Relaxed structures from a DFT study of an adatom of C on free-standing monolayer phosphorene

They can include metastable forms and reference structures, such as a clean host or a free molecule. Learned potentials proposed many of the starting structures, and made any amorphous part.

A slab (CP144), relaxed in r2SCAN+rVV10:
145
Lattice="19.7268 0 0 0 27.5215 0 0 0 18" pbc="T T F"
P 1.64 25.643 7.454
P 0.006 27.114 7.453
P 18.076 25.637 7.682
P 3.299 27.118 7.681
P 4.978 2.777 7.819
P 16.395 22.453 7.823
P 8.233 25.641 7.827
P 11.502 25.638 7.821
P 14.764 25.623 7.759
P 4.954 25.658 7.762
P 6.609 27.131 7.756
P 9.872 27.116 7.821
P 13.141 27.113 7.826
P 16.419 27.096 7.761
P 1.709 2.737 7.882
P 11.571 2.723 7.92
P 8.276 2.759 7.86
P 3.329 4.243 7.906
P 6.634 4.238 7.905
P 9.938 4.212 7.942
P 11.435 21.022 7.949
P 14.739 20.993 7.912
P 18.044 20.988 7.914
P 9.801 22.51 7.925
P 13.097 22.473 7.865
P 19.664 22.494 7.887
P 14.856 2.653 8.007
P 0.011 4.13 8.012
P 13.243 4.162 8.005
P 1.665 7.288 8.048
P 4.962 7.308 8.021
P 8.255 7.305 8.027
P 13.117 17.93 8.035
P 16.41 17.927 8.03
P 1.636 21.103 8.02
P 8.13 21.071 8.012
P 6.517 22.58 8.014
P 18.189 2.569 8.098
P 16.552 4.047 8.104
P 11.548 7.288 8.053
P 14.839 7.267 8.075
P 18.107 7.268 8.082
P 0.014 8.747 8.077
P 13.199 8.744 8.082
P 16.471 8.743 8.09
P 3.305 8.764 8.056
P 6.609 8.776 8.051
P 9.907 8.765 8.064
P 1.646 11.884 8.089
P 4.933 11.886 8.089
P 8.221 11.885 8.091
P 11.509 11.883 8.093
P 14.797 11.881 8.095
P 18.085 11.882 8.093
P 0 13.352 8.09
P 3.288 13.354 8.094
P 6.576 13.355 8.097
P 9.864 13.353 8.095
P 13.151 13.351 8.092
P 16.44 13.351 8.09
P 1.633 16.488 8.085
P 4.901 16.492 8.097
P 8.174 16.491 8.089
P 11.466 16.471 8.071
P 14.764 16.459 8.058
P 18.068 16.471 8.063
P 9.824 17.947 8.061
P 19.708 17.946 8.057
P 3.266 17.967 8.091
P 6.533 17.967 8.083
P 4.821 21.186 8.112
P 3.183 22.664 8.104
P 0.268 0.158 9.639
P 1.378 25.079 9.64
P 3.329 0.335 9.827
P 6.603 0.414 9.848
P 18.044 24.9 9.83
P 16.442 0.198 9.915
P 9.875 0.397 9.92
P 1.735 1.84 9.924
P 4.944 1.843 9.857
P 8.243 1.875 9.919
P 13.13 23.36 9.923
P 16.431 23.392 9.859
P 19.639 23.397 9.926
P 11.499 24.838 9.921
P 14.772 24.819 9.851
P 4.932 25.038 9.917
P 13.156 0.326 9.952
P 14.851 1.74 10.047
P 11.544 1.835 9.98
P 3.339 4.951 10.037
P 6.615 4.958 10.031
P 14.758 20.277 10.039
P 18.033 20.283 10.045
P 9.83 23.401 9.984
P 8.218 24.91 9.955
P 18.212 1.501 10.13
P 0.056 4.935 10.108
P 13.195 4.94 10.109
P 9.902 4.955 10.061
P 1.692 6.416 10.117
P 4.974 6.43 10.087
P 8.258 6.428 10.094
P 11.551 6.418 10.124
P 9.821 18.816 10.132
P 13.114 18.807 10.103
P 16.399 18.804 10.095
P 19.681 18.818 10.126
P 1.59 20.299 10.118
P 8.177 20.295 10.117
P 11.471 20.28 10.069
P 6.522 23.496 10.052
P 3.161 23.737 10.134
P 16.496 4.924 10.172
P 14.849 6.399 10.15
P 18.135 6.403 10.158
P 0.015 9.571 10.167
P 3.302 9.567 10.154
P 6.592 9.568 10.152
P 9.882 9.568 10.161
P 13.173 9.57 10.172
P 16.456 9.574 10.177
P 1.659 11.04 10.171
P 4.945 11.038 10.168
P 8.235 11.039 10.172
P 11.525 11.039 10.176
P 14.811 11.046 10.181
P 18.099 11.044 10.178
P 3.273 14.187 10.182
P 6.562 14.186 10.184
P 9.847 14.193 10.179
P 13.137 14.193 10.175
P 16.427 14.194 10.171
P 19.714 14.192 10.174
P 1.631 15.661 10.173
P 4.916 15.657 10.183
P 8.2 15.662 10.178
P 11.49 15.664 10.167
P 14.78 15.664 10.158
P 18.071 15.665 10.16
P 3.238 18.832 10.167
P 6.524 18.836 10.159
P 4.877 20.311 10.181
C 0.82 26.379 10.547

A slab (CP144, charge +1, net moment 1 μB), relaxed in r2SCAN+rVV10:
145
Lattice="19.7268 0 0 0 27.5215 0 0 0 18" pbc="T T F"
P 18.083 25.456 7.612
P 1.704 25.548 7.734
P 14.735 25.548 7.732
P 16.448 26.926 7.685
P 19.719 26.926 7.685
P 1.65 16.459 7.828
P 4.938 16.458 7.835
P 8.22 16.46 7.836
P 11.502 16.458 7.834
P 14.79 16.459 7.826
P 18.084 16.458 7.823
P 0.004 17.923 7.834
P 3.295 17.927 7.834
P 6.579 17.931 7.833
P 9.861 17.931 7.833
P 13.145 17.927 7.833
P 16.437 17.923 7.833
P 1.664 21.009 7.801
P 4.95 21.026 7.819
P 8.22 21.044 7.826
P 11.489 21.026 7.818
P 14.776 21.009 7.799
P 18.083 21.012 7.784
P 0.013 22.463 7.797
P 3.303 22.487 7.807
P 6.579 22.515 7.822
P 9.861 22.515 7.821
P 13.137 22.487 7.806
P 16.427 22.463 7.796
P 4.943 25.666 7.846
P 11.496 25.666 7.845
P 3.27 27.111 7.838
P 13.169 27.11 7.836
P 0.047 4.345 7.948
P 4.931 7.281 7.949
P 11.509 7.281 7.948
P 18.084 7.338 7.945
P 6.585 8.736 7.931
P 9.856 8.736 7.931
P 0.015 8.798 7.913
P 3.322 8.792 7.914
P 13.118 8.791 7.913
P 16.426 8.798 7.912
P 1.651 11.884 7.87
P 4.941 11.882 7.875
P 8.22 11.877 7.872
P 11.499 11.882 7.874
P 14.79 11.884 7.869
P 18.084 11.885 7.871
P 0.004 13.352 7.858
P 3.297 13.352 7.859
P 6.582 13.352 7.859
P 9.858 13.352 7.858
P 13.143 13.351 7.858
P 16.436 13.352 7.857
P 8.219 25.681 7.873
P 6.572 27.149 7.917
P 9.867 27.149 7.917
P 1.554 2.726 7.974
P 4.897 2.692 7.996
P 8.22 2.677 7.996
P 11.543 2.692 7.996
P 14.887 2.724 7.975
P 3.239 4.144 8.039
P 6.565 4.147 7.998
P 9.875 4.146 7.998
P 13.202 4.143 8.038
P 16.394 4.342 7.95
P 1.671 7.336 7.952
P 8.22 7.261 7.963
P 14.771 7.336 7.95
P 18.085 2.955 8.18
P 18.083 24.757 9.746
P 16.523 0.065 9.836
P 19.642 0.064 9.836
P 1.648 24.768 9.831
P 14.791 24.768 9.829
P 0.003 14.188 9.941
P 3.292 14.186 9.943
P 6.58 14.186 9.945
P 9.86 14.186 9.944
P 13.148 14.186 9.942
P 16.437 14.188 9.94
P 1.648 15.654 9.924
P 4.936 15.654 9.932
P 8.22 15.658 9.934
P 11.504 15.654 9.931
P 14.792 15.654 9.923
P 18.083 15.653 9.919
P 3.296 18.749 9.924
P 13.144 18.749 9.923
P 0.002 18.751 9.92
P 6.581 18.751 9.925
P 9.859 18.751 9.924
P 16.437 18.751 9.919
P 1.65 20.214 9.901
P 4.938 20.22 9.917
P 8.22 20.226 9.92
P 11.502 20.22 9.915
P 14.79 20.214 9.899
P 18.083 20.213 9.885
P 0.003 23.31 9.883
P 3.296 23.31 9.9
P 6.574 23.335 9.915
P 9.866 23.335 9.914
P 13.143 23.31 9.898
P 16.436 23.311 9.881
P 4.925 24.798 9.921
P 8.22 24.803 9.94
P 11.515 24.798 9.92
P 3.198 0.338 9.963
P 13.241 0.336 9.961
P 6.547 0.368 10.037
P 9.892 0.368 10.037
C 18.083 0.86 9.976
P 1.44 1.727 10.01
P 14.998 1.725 10.01
P 0.04 5.145 10.034
P 16.401 5.144 10.035
P 18.083 6.58 10.048
P 0.005 9.635 9.992
P 3.303 9.632 9.995
P 6.578 9.611 10.004
P 9.863 9.611 10.003
P 13.137 9.632 9.994
P 16.435 9.635 9.991
P 1.655 11.098 9.972
P 4.948 11.096 9.979
P 8.22 11.077 9.973
P 11.492 11.096 9.978
P 14.785 11.098 9.971
P 18.083 11.102 9.973
P 4.858 1.82 10.059
P 8.22 1.84 10.079
P 11.582 1.82 10.059
P 3.264 5.043 10.105
P 6.569 4.99 10.076
P 9.872 4.99 10.076
P 13.176 5.042 10.104
P 4.938 6.476 10.052
P 8.22 6.456 10.062
P 11.503 6.476 10.051
P 1.689 6.594 10.066
P 14.752 6.593 10.065
P 18.088 2.6 10.388

A slab (CP144, charge +1, net moment 1 μB), relaxed in HSE06:
145
Lattice="19.7035 0 0 0 27.4992 0 0 0 18" pbc="T T F"
P 18.062 25.376 7.644
P 16.425 26.845 7.668
P 19.699 26.845 7.667
P 1.712 25.479 7.778
P 14.708 25.479 7.779
P 3.268 27.054 7.849
P 13.152 27.053 7.849
P 1.554 2.72 7.92
P 14.866 2.719 7.92
P 6.558 4.13 7.947
P 9.863 4.13 7.948
P 0.046 4.338 7.894
P 16.374 4.338 7.895
P 1.667 7.342 7.916
P 4.926 7.287 7.912
P 8.21 7.267 7.926
P 11.495 7.287 7.912
P 14.754 7.342 7.916
P 18.062 7.348 7.904
P 6.577 8.744 7.917
P 9.844 8.744 7.917
P 0.015 8.807 7.895
P 3.318 8.798 7.898
P 13.102 8.797 7.899
P 16.405 8.807 7.895
P 1.649 11.896 7.925
P 4.935 11.893 7.93
P 8.21 11.888 7.928
P 11.486 11.893 7.93
P 14.772 11.896 7.925
P 18.062 11.897 7.925
P 0.004 13.363 7.944
P 3.292 13.363 7.947
P 6.574 13.363 7.949
P 9.846 13.363 7.949
P 13.128 13.363 7.947
P 16.416 13.363 7.944
P 18.062 20.974 7.937
P 0.012 22.425 7.93
P 3.299 22.45 7.943
P 13.121 22.45 7.944
P 16.408 22.425 7.93
P 4.94 25.613 7.905
P 8.21 25.63 7.935
P 11.48 25.613 7.905
P 6.566 27.099 7.94
P 9.854 27.099 7.941
P 4.891 2.675 7.957
P 8.21 2.66 7.961
P 11.529 2.675 7.958
P 3.24 4.136 7.983
P 13.18 4.136 7.984
P 1.648 16.452 7.976
P 4.932 16.453 7.983
P 8.21 16.454 7.986
P 11.488 16.453 7.983
P 14.772 16.452 7.976
P 18.062 16.451 7.972
P 0.003 17.915 7.993
P 3.29 17.92 7.995
P 6.571 17.924 7.997
P 9.849 17.924 7.997
P 13.13 17.92 7.995
P 16.417 17.915 7.993
P 1.663 20.973 7.956
P 4.945 20.992 7.976
P 8.21 21.012 7.985
P 11.475 20.992 7.977
P 14.757 20.973 7.957
P 6.57 22.479 7.96
P 9.85 22.479 7.96
P 18.062 2.957 8.143
P 16.505 0.097 9.772
P 19.618 0.097 9.772
P 18.062 24.762 9.79
P 3.188 0.352 9.943
P 13.232 0.352 9.944
C 18.062 0.893 9.889
P 1.643 24.775 9.888
P 14.777 24.774 9.889
P 6.539 0.384 10.032
P 9.881 0.384 10.032
P 1.437 1.747 9.951
P 14.983 1.747 9.952
P 4.848 1.833 10.02
P 11.571 1.833 10.021
P 8.21 1.856 10.045
P 3.261 5.03 10.039
P 6.56 4.979 10.012
P 9.86 4.979 10.013
P 13.16 5.03 10.04
P 0.04 5.136 9.967
P 16.381 5.136 9.968
P 8.21 6.442 10.005
P 4.932 6.463 9.994
P 11.488 6.463 9.995
P 1.689 6.581 10.012
P 14.732 6.581 10.012
P 18.062 6.568 9.988
P 0.004 9.601 9.979
P 3.298 9.597 9.983
P 6.57 9.576 9.994
P 9.851 9.576 9.994
P 13.123 9.597 9.983
P 16.416 9.601 9.979
P 8.21 11.042 9.998
P 1.653 11.062 9.996
P 4.941 11.059 10.002
P 11.479 11.059 10.002
P 14.768 11.062 9.996
P 18.062 11.067 9.997
P 3.287 14.15 10.037
P 6.571 14.15 10.04
P 9.849 14.15 10.04
P 13.133 14.15 10.037
P 0.002 14.151 10.033
P 16.418 14.151 10.033
P 1.645 15.619 10.048
P 14.775 15.619 10.048
P 18.062 15.618 10.043
P 18.062 20.198 10.032
P 0.001 23.317 9.981
P 3.289 23.316 10.004
P 6.565 23.339 10.023
P 9.855 23.34 10.024
P 13.131 23.316 10.005
P 16.42 23.317 9.981
P 4.917 24.803 9.991
P 8.21 24.809 10.013
P 11.503 24.803 9.991
P 4.93 15.619 10.055
P 8.21 15.622 10.059
P 11.491 15.619 10.056
P 0.002 18.732 10.07
P 3.291 18.731 10.076
P 6.573 18.734 10.079
P 9.847 18.734 10.079
P 13.129 18.731 10.076
P 16.419 18.732 10.07
P 1.647 20.198 10.05
P 4.931 20.204 10.067
P 8.21 20.21 10.072
P 11.489 20.204 10.068
P 14.773 20.198 10.051
P 18.064 2.623 10.356

A slab (CP144, net moment 2 μB), relaxed in HSE06:
145
Lattice="19.7035 0 0 0 27.4992 0 0 0 18" pbc="T T F"
P 0.003 13.325 7.715
P 3.291 13.325 7.719
P 6.574 13.326 7.722
P 9.847 13.326 7.722
P 13.129 13.325 7.719
P 16.417 13.325 7.716
P 1.646 16.436 7.668
P 4.93 16.437 7.671
P 8.21 16.436 7.673
P 11.49 16.437 7.671
P 14.774 16.436 7.668
P 18.062 16.435 7.666
P 0.002 17.904 7.66
P 3.288 17.906 7.663
P 6.571 17.908 7.666
P 9.85 17.908 7.666
P 13.132 17.906 7.663
P 16.418 17.904 7.66
P 1.658 21.007 7.671
P 4.944 21.02 7.683
P 8.21 21.04 7.694
P 11.476 21.02 7.683
P 14.762 21.007 7.671
P 18.062 21.006 7.662
P 0.01 22.468 7.691
P 3.298 22.483 7.699
P 6.57 22.509 7.718
P 9.85 22.509 7.718
P 13.122 22.483 7.699
P 16.411 22.468 7.692
P 18.062 25.468 7.662
P 1.687 25.552 7.747
P 14.734 25.552 7.747
P 19.688 26.953 7.75
P 0.015 8.782 7.835
P 3.318 8.775 7.841
P 13.103 8.775 7.841
P 16.405 8.782 7.835
P 1.648 11.858 7.753
P 4.934 11.857 7.758
P 8.21 11.852 7.757
P 11.486 11.857 7.758
P 14.773 11.858 7.753
P 18.062 11.858 7.753
P 4.929 25.663 7.834
P 11.491 25.663 7.835
P 16.436 26.954 7.75
P 0.047 4.345 7.927
P 16.373 4.345 7.928
P 1.668 7.32 7.893
P 4.927 7.269 7.898
P 8.21 7.251 7.914
P 11.493 7.269 7.898
P 14.752 7.319 7.893
P 18.062 7.324 7.882
P 6.576 8.725 7.864
P 9.844 8.724 7.864
P 8.21 25.678 7.852
P 3.257 27.099 7.86
P 6.561 27.138 7.924
P 9.859 27.138 7.924
P 13.163 27.099 7.86
P 1.55 2.73 7.982
P 4.89 2.684 8.009
P 8.21 2.673 8.006
P 11.53 2.684 8.01
P 14.87 2.73 7.982
P 3.243 4.143 8.023
P 6.555 4.136 7.993
P 9.865 4.136 7.994
P 13.178 4.143 8.024
P 18.062 2.959 8.149
P 0.002 18.717 9.739
P 3.29 18.716 9.744
P 6.572 18.718 9.747
P 9.848 18.718 9.747
P 13.131 18.716 9.744
P 16.418 18.717 9.739
P 1.647 20.182 9.745
P 14.773 20.182 9.745
P 18.062 20.183 9.737
P 0.001 14.179 9.778
P 3.287 14.18 9.782
P 6.571 14.18 9.785
P 9.85 14.18 9.785
P 13.134 14.18 9.782
P 16.419 14.179 9.778
P 1.644 15.646 9.756
P 4.928 15.647 9.76
P 8.21 15.649 9.762
P 11.492 15.647 9.76
P 14.777 15.646 9.756
P 18.062 15.645 9.754
P 4.931 20.184 9.754
P 8.21 20.188 9.76
P 11.489 20.184 9.754
P 0.008 23.236 9.787
P 3.292 23.246 9.797
P 13.128 23.246 9.797
P 16.412 23.236 9.787
P 6.567 23.28 9.816
P 9.853 23.28 9.816
P 1.647 24.706 9.812
P 14.773 24.706 9.812
P 18.062 24.693 9.753
P 16.481 0.052 9.906
P 19.642 0.052 9.905
P 0.004 9.642 9.893
P 3.297 9.641 9.897
P 6.57 9.624 9.91
P 9.851 9.624 9.91
P 13.123 9.641 9.898
P 16.416 9.642 9.893
P 1.651 11.105 9.855
P 4.939 11.105 9.861
P 8.21 11.09 9.859
P 11.481 11.105 9.861
P 14.769 11.105 9.855
P 18.062 11.107 9.855
P 4.915 24.736 9.868
P 8.21 24.746 9.88
P 11.505 24.736 9.868
P 3.183 0.353 9.969
P 6.54 0.367 10.035
P 9.88 0.367 10.035
P 13.237 0.353 9.969
P 1.43 1.742 10.009
P 14.99 1.741 10.01
P 6.56 5.012 10.045
P 9.86 5.012 10.046
P 0.036 5.16 9.996
P 16.385 5.16 9.997
P 4.93 6.495 9.999
P 8.21 6.475 10.01
P 11.49 6.495 9.999
P 1.685 6.607 10.004
P 14.736 6.607 10.005
P 18.062 6.598 9.984
C 18.062 0.847 10.055
P 4.853 1.82 10.062
P 8.21 1.837 10.077
P 11.567 1.82 10.062
P 3.261 5.059 10.066
P 13.16 5.059 10.067
P 18.063 2.592 10.34

A slab (CP144), relaxed in HSE06:
145
Lattice="19.7035 0 0 0 27.4992 0 0 0 18" pbc="T T F"
P 1.659 11.879 7.82
P 4.946 11.877 7.828
P 8.221 11.871 7.824
P 11.495 11.876 7.82
P 14.78 11.879 7.812
P 18.07 11.88 7.814
P 0.013 13.346 7.802
P 3.302 13.347 7.809
P 6.585 13.347 7.813
P 9.856 13.347 7.81
P 13.136 13.346 7.805
P 16.424 13.347 7.8
P 1.641 16.444 7.805
P 4.927 16.444 7.809
P 8.205 16.447 7.812
P 11.485 16.449 7.811
P 14.769 16.448 7.808
P 18.055 16.446 7.804
P 3.284 17.912 7.818
P 6.565 17.917 7.823
P 9.843 17.919 7.825
P 13.126 17.918 7.824
P 16.412 17.916 7.821
P 19.7 17.912 7.816
P 1.644 20.991 7.841
P 18.035 20.997 7.848
P 17.995 25.419 7.831
P 1.662 25.5 7.844
P 19.646 26.875 7.773
P 1.581 2.839 7.891
P 0.11 4.489 7.878
P 4.952 7.292 7.925
P 8.232 7.258 7.94
P 11.518 7.266 7.918
P 14.772 7.327 7.895
P 18.088 7.35 7.894
P 1.697 7.351 7.925
P 6.605 8.741 7.9
P 9.87 8.726 7.893
P 0.043 8.811 7.854
P 3.346 8.804 7.882
P 13.118 8.783 7.858
P 16.422 8.797 7.853
P 4.924 21.012 7.861
P 8.188 21.029 7.874
P 11.454 21.007 7.87
P 14.744 21 7.869
P 19.695 22.449 7.863
P 3.278 22.471 7.869
P 6.549 22.499 7.889
P 9.828 22.495 7.901
P 13.099 22.469 7.893
P 16.388 22.464 7.898
P 4.903 25.642 7.938
P 3.219 27.069 7.892
P 4.914 2.714 8.003
P 6.598 4.144 8.012
P 3.3 4.21 7.996
P 16.403 4.292 8.009
P 14.706 25.528 7.96
P 11.462 25.617 8.005
P 8.187 25.653 7.989
P 16.399 26.933 8.013
P 6.538 27.117 8.008
P 13.124 27.062 8.044
P 11.558 2.63 8.13
P 8.233 2.66 8.06
P 18.201 3.023 8.067
P 9.91 4.103 8.051
P 13.238 4.055 8.127
P 9.841 27.105 8.055
P 14.934 2.639 8.17
P 19.6 0.199 9.837
P 1.394 1.86 9.914
P 0.02 9.641 9.922
P 3.317 9.645 9.946
P 9.871 9.613 9.946
P 13.14 9.629 9.924
P 16.429 9.633 9.92
P 1.665 11.105 9.912
P 4.961 11.107 9.924
P 8.233 11.082 9.915
P 11.499 11.093 9.911
P 14.782 11.095 9.902
P 18.073 11.101 9.904
P 0.003 14.161 9.88
P 3.289 14.163 9.886
P 6.575 14.163 9.891
P 9.853 14.163 9.889
P 13.135 14.161 9.884
P 16.42 14.161 9.879
P 1.645 15.629 9.883
P 4.931 15.63 9.888
P 8.213 15.633 9.891
P 11.494 15.63 9.888
P 14.777 15.628 9.884
P 18.063 15.627 9.88
P 3.279 18.7 9.907
P 6.557 18.702 9.913
P 9.832 18.701 9.916
P 13.116 18.697 9.917
P 16.408 18.699 9.912
P 19.696 18.701 9.904
P 1.636 20.167 9.915
P 4.917 20.171 9.93
P 8.194 20.174 9.939
P 11.473 20.167 9.938
P 14.76 20.163 9.937
P 18.051 20.166 9.919
P 0.001 23.227 9.949
P 1.617 24.723 9.933
P 18.056 24.682 9.931
P 3.114 0.435 9.957
C 17.988 0.896 10.032
P 0.055 5.173 9.983
P 16.426 5.206 10.046
P 4.96 6.508 10.022
P 8.238 6.479 10.035
P 11.523 6.494 10.022
P 1.711 6.624 10.035
P 14.762 6.625 10.009
P 18.097 6.635 9.997
P 6.59 9.622 9.954
P 13.089 23.221 9.992
P 16.394 23.23 9.996
P 3.268 23.268 9.957
P 6.53 23.296 9.978
P 9.812 23.274 9.997
P 14.731 24.683 10.024
P 4.885 24.762 9.994
P 8.178 24.754 10.033
P 13.182 0.309 10.147
P 6.492 0.398 10.098
P 4.818 1.866 10.061
P 8.179 1.852 10.141
P 6.585 5.02 10.065
P 9.889 5.016 10.086
P 3.287 5.076 10.061
P 13.198 5.066 10.126
P 11.471 24.721 10.051
P 9.838 0.371 10.154
P 14.984 1.676 10.227
P 11.541 1.805 10.198
P 17.709 2.581 10.166
P 16.452 27.426 10.196

A slab (CP144, charge +2), relaxed in HSE06:
145
Lattice="19.7035 0 0 0 27.4992 0 0 0 18" pbc="T T F"
P 18.11 25.401 7.812
P 16.463 26.861 7.761
P 16.424 22.417 7.95
P 1.721 25.512 7.938
P 14.745 25.487 7.853
P 0.018 26.904 7.942
P 13.188 27.056 7.9
P 14.835 2.848 7.961
P 16.3 4.502 7.989
P 3.298 8.784 8.028
P 16.377 8.816 8.031
P 19.699 8.802 8.031
P 1.636 11.887 8.018
P 4.923 11.887 8.021
P 8.198 11.881 8.029
P 11.475 11.884 8.038
P 14.76 11.886 8.029
P 18.051 11.887 8.022
P 9.836 13.349 8.03
P 3.28 13.35 8.022
P 6.563 13.351 8.027
P 13.118 13.351 8.031
P 16.406 13.351 8.024
P 19.696 13.352 8.021
P 1.648 16.442 8.026
P 4.931 16.444 8.03
P 8.212 16.441 8.03
P 11.492 16.437 8.03
P 14.777 16.437 8.026
P 18.065 16.438 8.023
P 0.004 17.903 8.028
P 3.29 17.906 8.031
P 6.573 17.907 8.031
P 9.854 17.904 8.028
P 13.134 17.901 8.026
P 16.421 17.901 8.024
P 1.671 20.973 7.998
P 4.957 20.981 8.007
P 8.23 20.998 8.006
P 11.493 20.981 7.996
P 14.774 20.961 7.98
P 18.081 20.967 7.979
P 0.025 22.429 7.976
P 3.314 22.439 7.98
P 13.139 22.438 7.959
P 6.588 22.459 7.986
P 9.868 22.464 7.978
P 4.956 25.615 8.007
P 8.23 25.647 8.002
P 11.505 25.629 7.954
P 3.294 27.056 8.023
P 9.877 27.109 8.02
P 8.19 2.679 8.112
P 11.505 2.73 8.063
P 17.921 3.037 8.136
P 6.517 4.121 8.132
P 9.825 4.158 8.104
P 13.123 4.219 8.097
P 0.014 4.308 8.137
P 1.643 7.334 8.057
P 4.904 7.278 8.07
P 8.189 7.272 8.089
P 11.471 7.307 8.077
P 14.723 7.358 8.079
P 18.036 7.355 8.053
P 6.551 8.733 8.061
P 9.816 8.75 8.069
P 13.079 8.814 8.063
P 6.578 27.1 8.054
P 1.499 2.669 8.193
P 4.863 2.659 8.168
P 3.19 4.087 8.206
P 16.526 0.172 9.836
P 18.068 24.717 9.934
P 13.292 0.396 9.977
C 18.126 0.875 10.031
P 15.013 1.814 9.965
P 9.885 23.322 10.048
P 13.149 23.294 10.028
P 16.42 23.268 10.016
P 1.676 24.722 10.026
P 14.796 24.749 9.959
P 11.53 24.783 10.029
P 3.234 0.293 10.136
P 9.923 0.38 10.118
P 11.603 1.836 10.107
P 16.365 5.14 10.11
P 18.023 6.607 10.147
P 3.278 9.614 10.108
P 6.548 9.601 10.129
P 9.83 9.609 10.14
P 13.103 9.633 10.14
P 16.402 9.624 10.113
P 19.693 9.621 10.111
P 1.637 11.078 10.103
P 4.918 11.075 10.107
P 8.187 11.066 10.115
P 11.457 11.092 10.129
P 14.757 11.089 10.117
P 18.05 11.086 10.109
P 3.282 14.162 10.107
P 6.565 14.164 10.112
P 9.843 14.164 10.114
P 13.129 14.163 10.115
P 16.415 14.161 10.108
P 19.701 14.161 10.106
P 1.64 15.626 10.11
P 4.923 15.626 10.114
P 8.205 15.63 10.116
P 11.487 15.628 10.117
P 14.774 15.628 10.111
P 18.058 15.626 10.107
P 0.008 18.728 10.107
P 3.298 18.727 10.112
P 6.584 18.729 10.112
P 9.859 18.73 10.109
P 13.138 18.726 10.105
P 16.425 18.727 10.101
P 1.654 20.19 10.093
P 4.942 20.19 10.1
P 8.222 20.198 10.097
P 11.5 20.196 10.091
P 14.781 20.191 10.079
P 18.069 20.192 10.077
P 0.021 23.272 10.052
P 3.322 23.266 10.06
P 6.601 23.302 10.061
P 4.948 24.749 10.073
P 8.236 24.774 10.064
P 19.662 27.418 10.123
P 6.575 0.353 10.162
P 1.434 1.645 10.218
P 4.875 1.779 10.218
P 8.235 1.826 10.181
P 18.393 2.567 10.232
P 3.226 5.041 10.239
P 6.534 4.99 10.193
P 9.836 4.998 10.177
P 13.13 5.052 10.18
P 19.7 5.188 10.196
P 4.902 6.465 10.161
P 8.182 6.451 10.173
P 11.461 6.483 10.161
P 1.664 6.602 10.161
P 14.709 6.593 10.181

A slab (CP144, charge -1, net moment 1 μB), relaxed in r2SCAN+rVV10:
145
Lattice="19.7268 0 0 0 27.5215 0 0 0 18" pbc="T T F"
P 16.399 4.397 7.794
P 0.032 8.82 7.828
P 3.332 8.805 7.843
P 13.118 8.806 7.844
P 16.435 8.797 7.838
P 1.654 11.895 7.808
P 4.944 11.894 7.814
P 8.224 11.889 7.814
P 11.502 11.892 7.817
P 14.793 11.891 7.81
P 18.085 11.892 7.806
P 0.005 13.361 7.8
P 3.299 13.364 7.805
P 6.586 13.363 7.809
P 9.862 13.364 7.809
P 13.148 13.359 7.806
P 16.438 13.36 7.8
P 1.641 16.462 7.802
P 4.932 16.46 7.806
P 8.219 16.463 7.809
P 11.503 16.466 7.809
P 14.789 16.466 7.805
P 18.077 16.464 7.802
P 3.287 17.929 7.807
P 6.574 17.931 7.812
P 9.859 17.935 7.812
P 13.146 17.936 7.809
P 16.433 17.934 7.806
P 19.723 17.931 7.805
P 1.645 21.017 7.819
P 4.938 21.021 7.829
P 8.21 21.037 7.84
P 11.485 21.032 7.836
P 14.773 21.036 7.832
P 18.067 21.03 7.82
P -0.001 22.484 7.826
P 3.292 22.485 7.828
P 6.568 22.505 7.845
P 13.127 22.505 7.84
P 16.421 22.5 7.84
P 18.063 25.508 7.789
P 1.668 25.56 7.837
P 19.705 26.979 7.829
P 0.055 4.344 7.916
P 1.679 7.346 7.861
P 4.942 7.297 7.877
P 8.229 7.27 7.901
P 11.519 7.284 7.89
P 14.766 7.345 7.873
P 18.109 7.352 7.864
P 6.596 8.749 7.865
P 9.867 8.741 7.871
P 9.849 22.511 7.851
P 11.487 25.613 7.897
P 14.731 25.569 7.86
P 4.921 25.657 7.904
P 8.211 25.661 7.926
P 16.427 26.988 7.867
P 3.252 27.097 7.903
P 13.14 27.096 7.95
P 1.564 2.737 7.958
P 4.914 2.691 7.98
P 8.24 2.675 7.988
P 18.059 2.975 8.04
P 6.584 4.141 7.962
P 9.911 4.126 7.985
P 3.262 4.15 7.971
P 6.562 27.124 7.955
P 9.866 27.11 7.966
P 11.565 2.653 8.062
P 14.96 2.73 8.099
P 13.224 4.094 8.082
P 16.429 5.186 9.886
P 0.015 9.638 9.915
P 3.308 9.637 9.925
P 6.583 9.62 9.937
P 9.868 9.618 9.942
P 13.143 9.636 9.927
P 16.443 9.631 9.919
P 1.661 11.104 9.907
P 4.952 11.102 9.913
P 8.227 11.085 9.912
P 11.499 11.101 9.918
P 14.795 11.096 9.908
P 18.089 11.099 9.904
P 0 14.178 9.892
P 3.29 14.18 9.895
P 6.579 14.181 9.9
P 9.862 14.182 9.9
P 13.15 14.18 9.897
P 16.438 14.179 9.891
P 1.643 15.646 9.893
P 4.933 15.648 9.897
P 11.507 15.649 9.9
P 14.794 15.647 9.896
P 18.082 15.646 9.893
P 8.22 15.652 9.901
P 3.283 18.731 9.904
P 6.571 18.728 9.91
P 9.856 18.735 9.91
P 13.143 18.739 9.907
P 16.431 18.74 9.903
P 19.719 18.736 9.901
P 1.64 20.2 9.909
P 4.928 20.197 9.916
P 8.21 20.202 9.924
P 11.497 20.206 9.923
P 14.785 20.208 9.92
P 18.076 20.206 9.91
P 3.283 23.282 9.924
P 6.561 23.308 9.942
P 13.133 23.294 9.939
P 16.417 23.295 9.942
P 19.724 23.28 9.924
P 1.641 24.746 9.927
P 18.078 24.744 9.902
P 16.527 0.026 10.042
P 19.692 0.124 9.983
P 3.192 0.392 10
P 13.283 0.385 10.008
P 1.468 1.796 10.014
P 6.576 5.017 10.025
P 9.884 5.015 10.042
P 0.033 5.129 10.004
P 3.27 5.063 10.025
P 4.942 6.497 9.979
P 8.229 6.478 10.002
P 11.515 6.5 10.003
P 1.681 6.593 9.971
P 14.771 6.612 9.986
P 18.108 6.606 9.971
P 9.853 23.306 9.951
P 4.91 24.768 9.966
P 8.207 24.772 9.985
P 11.498 24.776 9.973
P 14.774 24.768 9.955
P 6.542 0.392 10.053
P 9.882 0.369 10.072
C 18.103 0.871 10.081
P 8.225 1.841 10.07
P 11.597 1.775 10.111
P 4.868 1.85 10.053
P 13.189 5.065 10.1
P 15.381 1.964 10.179
P 17.754 2.615 10.211
